Relaxed structures: I-4 ZnAl2Se4(100) on I-42d SiO2(110)

2 cells of ZnAl2Se4(100) on 5 of SiO2(110), with [001] along [3-3-1]; the film is strained by +4.4% and +0.4% in the plane and −2.4% along its normal. The learned potential PET-MAD placed the film on the substrate, for up to three pairs of terminations. DFT then relaxed up to 6 Å on each side of the interface, with the rest of the substrate held and the rest of the film rigid, and the same atoms of each slab alone.

The interface (28 Al, 110 O, 56 Se, 55 Si and 14 Zn atoms), relaxed in r2SCAN+rVV10:
263
Lattice="4.4754 10.0349 0 -10.3247 5.0174 0 0 0 51.84" pbc="T T F"
O 0.726 2.079 6.664
O -4.574 7.096 6.664
O 0.452 7.096 6.664
O -4.848 12.114 6.664
O 0.177 12.114 6.664
Si -3.119 2.477 7.52
Si -8.419 7.495 7.52
Si -3.394 7.495 7.52
Si 1.631 7.495 7.52
Si -3.669 12.512 7.52
O -7.555 3.944 7.798
O -2.53 3.944 7.798
O -7.83 8.961 7.798
O -2.805 8.961 7.798
O 2.22 8.961 7.798
O -2.291 1.488 8.486
O -7.591 6.505 8.486
O -2.566 6.505 8.486
O 2.459 6.505 8.486
O -2.841 11.522 8.486
Si -7.795 4.988 9.009
Si -2.771 4.988 9.009
Si -8.07 10.005 9.009
Si -3.045 10.005 9.009
Si 1.98 10.005 9.009
O -9.3 4.742 9.541
O -4.275 4.742 9.541
O 0.75 4.742 9.541
O -4.549 9.76 9.541
O 0.476 9.76 9.541
O -6.785 4.736 10.236
O -1.76 4.736 10.236
O -7.06 9.754 10.236
O -2.035 9.754 10.236
O 2.99 9.754 10.236
Si -10.313 5.017 10.763
Si -5.288 5.017 10.763
Si -0.263 5.017 10.763
Si -5.563 10.035 10.763
Si -0.538 10.035 10.763
O 0.188 1.528 11.25
O -5.112 6.546 11.25
O -0.087 6.546 11.25
O -5.386 11.563 11.25
O -0.362 11.563 11.25
O -4.975 4.034 12.002
O 0.05 4.034 12.002
O -5.25 9.051 12.002
O -0.225 9.051 12.002
O -5.524 14.069 12.002
Si -5.162 2.509 12.492
Si -0.137 2.509 12.492
Si -5.437 7.526 12.492
Si -0.412 7.526 12.492
Si -5.712 12.544 12.492
O -1.65 2.238 12.983
O -6.95 7.256 12.983
O -1.925 7.255 12.983
O 3.1 7.255 12.983
O -2.199 12.273 12.983
O -4.162 2.238 13.729
O 0.863 2.238 13.729
O -4.437 7.255 13.729
O 0.588 7.255 13.729
O -4.712 12.273 13.729
Si -2.65 2.509 14.22
Si -7.95 7.526 14.22
Si -2.925 7.526 14.22
Si 2.1 7.526 14.22
Si -3.199 12.544 14.22
O -7.487 4.034 14.711
O -2.462 4.034 14.711
O -7.762 9.051 14.711
O -2.737 9.051 14.711
O 2.288 9.051 14.711
O -2.325 1.525 15.456
O -7.625 6.543 15.456
O -2.6 6.543 15.456
O 2.425 6.542 15.456
O -2.874 11.56 15.456
Si -7.812 5.017 15.947
Si -2.787 5.017 15.947
Si 2.238 5.017 15.947
Si -3.062 10.035 15.947
Si 1.963 10.035 15.947
O -9.325 4.747 16.438
O -4.3 4.747 16.438
O 0.725 4.747 16.438
O -4.574 9.764 16.438
O 0.45 9.764 16.438
O -6.812 4.747 17.184
O -1.787 4.747 17.184
O -7.087 9.764 17.184
O -2.062 9.764 17.184
O 2.963 9.764 17.184
Si 0 0 17.674
Si -5.3 5.017 17.674
Si -0.275 5.017 17.674
Si -5.574 10.035 17.674
Si -0.55 10.035 17.674
O 0.188 1.525 18.165
O -5.112 6.543 18.165
O -0.087 6.542 18.165
O -5.387 11.56 18.165
O -0.362 11.56 18.165
O -4.975 4.034 18.911
O 0.05 4.034 18.911
O -5.25 9.051 18.911
O -0.225 9.051 18.911
O -5.524 14.069 18.911
Si -5.162 2.509 19.402
Si -0.137 2.509 19.402
Si -5.437 7.526 19.402
Si -0.412 7.526 19.402
Si -5.712 12.544 19.402
O -1.704 2.33 19.721
O -1.948 7.298 19.834
O -6.997 7.401 19.81
O 3.124 7.286 20.006
O -2.172 12.268 19.987
O 0.809 2.075 20.621
O -4.167 2.16 20.617
O -4.69 12.255 20.63
O -4.433 7.276 20.656
O 0.585 7.263 20.653
Si -2.663 2.576 20.978
Si -8.027 7.565 21.041
Si -2.894 7.556 21.114
Si 2.083 7.479 21.236
Si -3.203 12.461 21.222
O -2.661 4.126 21.402
O -8.246 9.078 21.542
O -2.674 9.047 21.677
O -7.507 3.945 21.768
O 2.232 8.989 21.826
O -2.114 1.617 22.145
O -7.437 6.597 22.18
O -2.423 6.567 22.302
O 2.349 6.446 22.46
O -2.948 11.448 22.469
Si -2.788 5.056 22.714
Si -7.771 5.146 22.796
Si 2.041 10.233 22.821
Si 2.146 4.901 22.932
Si -2.95 9.917 23.023
O -4.328 5.122 23.224
O -9.33 5.176 23.209
O 0.537 10.31 23.384
O -6.935 9.261 23.699
O -4.343 9.422 23.651
O -1.788 4.465 23.811
O 0.823 4.821 23.871
O -6.819 5.024 24.096
O -1.782 9.648 24.148
O 3.049 10.161 24.091
O -0.057 2.431 24.168
Si 0.013 0.843 24.288
Si -5.33 5.6 24.401
Si -5.599 8.853 24.505
Si -0.415 3.994 24.552
O -5.402 7.214 24.592
Si -0.367 10.199 24.705
O -0.449 11.451 25.666
Se -3.653 11.9 25.813
Se 1.019 8.636 25.95
O -5.769 9.52 25.947
O -0.681 4.149 26.114
Se -9.626 4.92 26.221
Se -4.725 4.484 26.275
Al -1.556 12.346 26.7
Zn -2.285 3.956 27.045
Al -5.155 10.66 27.079
Al 3.101 9.561 27.319
Zn -8.001 5.569 27.984
Al -0.199 8.502 27.966
Se -6.446 12.547 28.38
Se -1.971 1.554 28.511
Se -8.477 7.817 28.635
Se -4.717 8.918 28.731
Se -1.184 10.418 28.679
Se -6.902 3.669 28.827
Se 0.299 6.36 28.76
Se -3.187 5.377 28.887
Al -0.109 2.106 29.973
Al -5.124 4.603 30.107
Zn 2.312 7 30.139
Al -6.588 8.352 30.082
Zn -2.927 9.622 30.197
Al -1.418 5.84 30.338
Se -9.649 5.225 31.291
Se -4.419 2.671 31.38
Se -5.803 6.514 31.443
Se 1.539 9.013 31.394
Se -3.668 11.608 31.437
Se -0.565 3.932 31.513
Se -7.364 10.12 31.541
Se -2.224 7.697 31.618
Zn -2.548 3.32 32.822
Zn -7.71 5.829 32.822
Al -0.313 8.381 32.816
Al 3.391 9.614 32.813
Al -5.476 10.89 32.816
Al -1.772 12.122 32.813
Se -3.295 5.292 34.125
Se 0.387 6.441 34.069
Se -8.457 7.801 34.125
Se -4.776 8.95 34.069
Se -1.854 1.386 34.222
Se -7.016 3.894 34.222
Se -0.961 10.289 34.162
Se -6.124 12.798 34.162
Al 0.03 2.109 35.521
Al -5.132 4.618 35.521
Al -1.428 5.851 35.518
Zn 2.271 7.083 35.526
Al -6.591 8.359 35.518
Zn -2.891 9.592 35.526
Se -4.432 2.678 36.775
Se -9.595 5.187 36.775
Se 1.524 9.055 36.83
Se -3.638 11.564 36.83
Se -0.618 4.017 36.867
Se -5.78 6.526 36.867
Se -2.197 7.657 36.927
Se -7.36 10.166 36.927
Zn -2.548 3.32 38.231
Zn -7.71 5.829 38.231
Al -0.313 8.381 38.226
Al 3.391 9.614 38.223
Al -5.476 10.89 38.226
Al -1.772 12.122 38.223
Se -3.295 5.292 39.535
Se 0.387 6.441 39.48
Se -8.457 7.801 39.535
Se -4.776 8.95 39.48
Se -1.837 1.401 39.629
Se -7 3.91 39.629
Se -0.961 10.289 39.572
Se -6.124 12.798 39.572
Al 0.051 2.133 40.94
Al -5.112 4.642 40.94
Al -1.419 5.823 40.93
Zn 2.253 7.043 40.915
Al -6.581 8.332 40.93
Zn -2.909 9.551 40.915
Se -4.509 2.711 42.205
Se -9.671 5.22 42.205
Se 1.621 9.005 42.244
Se -3.541 11.514 42.244
Se -0.614 4.017 42.311
Se -5.776 6.526 42.311
Se -2.197 7.63 42.363
Se -7.359 10.139 42.363
Al -0.467 8.972 43.273
Al -5.63 11.481 43.273
Zn -2.413 2.709 43.376
Zn -7.575 5.217 43.376
Al 3.387 9.69 43.852
Al -1.775 12.199 43.852
Se -1.087 10.263 45.04
Se -6.25 12.772 45.04
Se -1.726 1.438 45.171
Se -6.888 3.946 45.171

The strained slab of I-4 ZnAl2Se4(100) alone (28 Al, 56 Se and 14 Zn atoms), relaxed in r2SCAN+rVV10:
98
Lattice="4.4754 10.0349 0 -10.3247 5.0174 0 0 0 33.6" pbc="T T F"
Se -4.431 2.756 7.134
Se -9.594 5.265 7.136
Se 1.522 8.971 7.244
Se -3.639 11.481 7.244
Al 3.43 9.659 8.46
Al -1.73 12.169 8.46
Zn -3.07 3.04 8.968
Zn -8.233 5.55 8.971
Al 0.192 8.659 9.06
Al -4.97 11.168 9.059
Se 0.347 6.447 9.936
Se -4.815 8.958 9.937
Se -3.306 5.291 9.979
Se -8.468 7.801 9.984
Se -1.791 1.341 10.093
Se -6.952 3.851 10.094
Se -1.074 10.341 10.066
Se -6.239 12.848 10.067
Al 0.013 2.16 11.405
Al -5.147 4.67 11.405
Al -1.468 5.851 11.404
Zn 2.249 7.013 11.446
Al -6.628 8.36 11.405
Zn -2.911 9.522 11.445
Se -4.445 2.722 12.667
Se -9.607 5.23 12.667
Se 1.517 9.027 12.714
Se -3.645 11.536 12.714
Se -0.627 4.044 12.767
Se -5.79 6.552 12.767
Se -2.212 7.636 12.841
Se -7.375 10.144 12.842
Zn -2.555 3.325 14.117
Zn -7.717 5.834 14.117
Al -0.32 8.386 14.111
Al 3.384 9.618 14.109
Al -5.483 10.894 14.111
Al -1.779 12.127 14.109
Se -3.302 5.297 15.421
Se 0.38 6.446 15.365
Se -8.464 7.805 15.421
Se -4.783 8.954 15.365
Se -1.861 1.39 15.517
Se -7.023 3.899 15.517
Se -0.968 10.294 15.458
Se -6.131 12.802 15.458
Al 0.023 2.114 16.817
Al -5.139 4.623 16.817
Al -1.435 5.855 16.814
Zn 2.264 7.088 16.822
Al -6.598 8.364 16.814
Zn -2.898 9.597 16.822
Se -4.439 2.682 18.07
Se -9.602 5.191 18.07
Se 1.517 9.06 18.126
Se -3.645 11.569 18.126
Se -0.625 4.022 18.163
Se -5.787 6.531 18.163
Se -2.204 7.662 18.222
Se -7.367 10.171 18.222
Zn -2.555 3.325 19.527
Zn -7.717 5.834 19.527
Al -0.32 8.386 19.521
Al 3.384 9.618 19.519
Al -5.483 10.894 19.521
Al -1.779 12.127 19.519
Se -3.302 5.297 20.831
Se 0.38 6.446 20.775
Se -8.464 7.805 20.831
Se -4.783 8.954 20.775
Se -1.844 1.406 20.925
Se -7.007 3.915 20.925
Se -0.968 10.294 20.868
Se -6.131 12.802 20.868
Al 0.043 2.138 22.235
Al -5.119 4.646 22.235
Al -1.426 5.828 22.226
Zn 2.246 7.047 22.211
Al -6.588 8.337 22.226
Zn -2.917 9.556 22.211
Se -4.516 2.716 23.501
Se -9.678 5.225 23.501
Se 1.614 9.009 23.539
Se -3.548 11.518 23.539
Se -0.621 4.022 23.607
Se -5.783 6.53 23.607
Se -2.204 7.635 23.659
Se -7.366 10.144 23.659
Al -0.474 8.977 24.569
Al -5.637 11.485 24.569
Zn -2.42 2.713 24.672
Zn -7.582 5.222 24.672
Al 3.38 9.695 25.148
Al -1.782 12.203 25.148
Se -1.094 10.268 26.336
Se -6.257 12.776 26.336
Se -1.733 1.442 26.466
Se -6.895 3.951 26.466
